Relaxed crystal structures

Fe3CoCu2 (Pmma), relaxed in r2SCAN:
{"group": "Pmma", "cell": {"a": 4.001, "b": 2.859, "c": 12.13}, "sites": [["Cu", "2e", 0.25, 0, 0.0846], ["Cu", "2f", 0.25, 0.5, 0.9186], ["Fe", "2e", 0.25, 0, 0.75], ["Fe", "2f", 0.25, 0.5, 0.2546], ["Co", "2e", 0.25, 0, 0.4178], ["Fe", "2f", 0.25, 0.5, 0.5828]]}
